Relaxed structures: P63/mmc Cd(0001) on Fm-3m ThO2(111)

7 cells of Cd(0001) on 4 of ThO2(111), with [1-540] along [10-1]; the film is strained by +0.2% and +0.2% in the plane and −0.6% along its normal. The learned potential PET-MAD placed the film on the substrate, for up to three pairs of terminations. DFT then relaxed up to 6 Å on each side of the interface, with the rest of the substrate held and the rest of the film rigid, and the same atoms of each slab alone.

The interface (Cd35O48Th24), relaxed in r2SCAN+rVV10:
107
Lattice="7.9049 0 0 -3.9524 6.8458 0 0 0 44.8" pbc="T T F"
O 3.948 0.001 6.685
O 7.9 0.001 6.685
O 1.972 3.424 6.685
O 5.924 3.424 6.685
Th 1.973 1.14 7.42
Th 5.926 1.14 7.42
Th -0.003 4.563 7.42
Th 3.95 4.563 7.42
O -0.001 2.284 8.261
O 3.951 2.284 8.261
O -1.977 5.707 8.261
O 1.975 5.707 8.261
O 1.976 1.141 9.771
O 5.929 1.141 9.771
O 0 4.563 9.771
O 3.953 4.563 9.771
Th -0.002 2.282 10.589
Th 3.95 2.282 10.589
Th -1.978 5.705 10.589
Th 1.974 5.705 10.589
O 0 0 11.406
O 3.952 0 11.406
O -1.976 3.423 11.406
O 1.976 3.423 11.406
O 0 2.282 13.02
O 3.952 2.282 13.02
O -1.976 5.705 13.02
O 1.976 5.705 13.02
Th 0 0 13.826
Th 3.952 0 13.826
Th -1.976 3.423 13.826
Th 1.976 3.423 13.826
O 1.976 1.141 14.633
O 5.929 1.141 14.633
O 0 4.564 14.633
O 3.952 4.564 14.633
O 0 0 16.247
O 3.952 0 16.247
O -1.976 3.423 16.247
O 1.976 3.423 16.247
Th 1.976 1.141 17.054
Th 5.929 1.141 17.054
Th 0 4.564 17.054
Th 3.952 4.564 17.054
O 0 2.282 17.86
O 3.952 2.282 17.86
O -1.976 5.705 17.86
O 1.976 5.705 17.86
O 1.981 1.139 19.477
O 5.924 1.139 19.477
O 0 4.57 19.477
O 3.952 4.564 19.483
Th 0.001 2.283 20.278
Th 3.953 2.284 20.287
Th -1.977 5.705 20.286
Th 1.978 5.705 20.287
O 0 0.01 21.102
O 3.954 0.001 21.122
O -1.968 3.419 21.103
O 1.969 3.418 21.104
O 0.001 2.284 22.658
O 3.953 2.308 22.66
O -1.997 5.694 22.657
O 2 5.69 22.659
Th -0.001 0.017 23.476
Th 3.952 0.001 23.482
Th -1.962 3.417 23.476
Th 1.962 3.416 23.479
O 1.981 1.142 24.187
O 5.93 1.134 24.183
O -0.002 4.57 24.186
O 3.959 4.565 24.278
Cd 4.025 4.564 26.611
Cd 3.47 1.641 27.101
Cd -1.054 5.534 27.099
Cd 1.785 6.522 27.074
Cd 0.636 0.644 27.203
Cd 6.283 2.622 27.187
Cd 1.232 3.589 27.239
Cd 6.842 0.941 29.928
Cd 1.785 1.91 29.926
Cd -0.486 3.889 29.897
Cd 2.354 4.858 29.934
Cd -2.758 5.814 29.907
Cd 4.587 2.91 29.962
Cd 0.085 6.806 29.965
Cd 0.644 0.633 32.651
Cd 3.467 1.611 32.651
Cd 6.29 2.589 32.651
Cd 1.209 3.567 32.651
Cd 4.032 4.545 32.651
Cd -1.05 5.523 32.651
Cd 1.773 6.501 32.651
Cd 6.855 0.961 35.359
Cd 1.773 1.938 35.359
Cd 4.596 2.917 35.359
Cd -0.486 3.894 35.359
Cd 2.337 4.872 35.359
Cd -2.744 5.85 35.359
Cd 0.079 6.828 35.359
Cd 0.643 0.634 38.16
Cd 3.466 1.612 38.16
Cd 6.289 2.59 38.16
Cd 1.208 3.568 38.16
Cd 4.031 4.546 38.16
Cd -1.051 5.524 38.16
Cd 1.772 6.502 38.16

The strained slab of P63/mmc Cd(0001) alone (Cd35), relaxed in r2SCAN+rVV10:
35
Lattice="7.9049 0 0 -3.9524 6.8458 0 0 0 25.6" pbc="T T F"
Cd 0.643 0.635 7.296
Cd 3.467 1.613 7.296
Cd 6.29 2.591 7.296
Cd 1.208 3.569 7.296
Cd 4.031 4.547 7.296
Cd -1.051 5.525 7.296
Cd 1.773 6.503 7.296
Cd 6.855 0.963 10.098
Cd 1.773 1.941 10.098
Cd 4.597 2.919 10.098
Cd -0.485 3.897 10.098
Cd 2.338 4.875 10.098
Cd -2.744 5.853 10.098
Cd 0.079 6.831 10.098
Cd 0.645 0.635 12.795
Cd 3.468 1.613 12.795
Cd 6.291 2.591 12.795
Cd 1.209 3.569 12.795
Cd 4.033 4.547 12.795
Cd -1.049 5.525 12.795
Cd 1.774 6.503 12.795
Cd 6.855 0.962 15.503
Cd 1.774 1.94 15.503
Cd 4.597 2.918 15.503
Cd -0.485 3.896 15.503
Cd 2.338 4.874 15.503
Cd -2.744 5.852 15.503
Cd 0.08 6.83 15.503
Cd 0.644 0.636 18.304
Cd 3.467 1.614 18.304
Cd 6.29 2.592 18.304
Cd 1.208 3.57 18.304
Cd 4.031 4.548 18.304
Cd -1.05 5.526 18.304
Cd 1.773 6.504 18.304
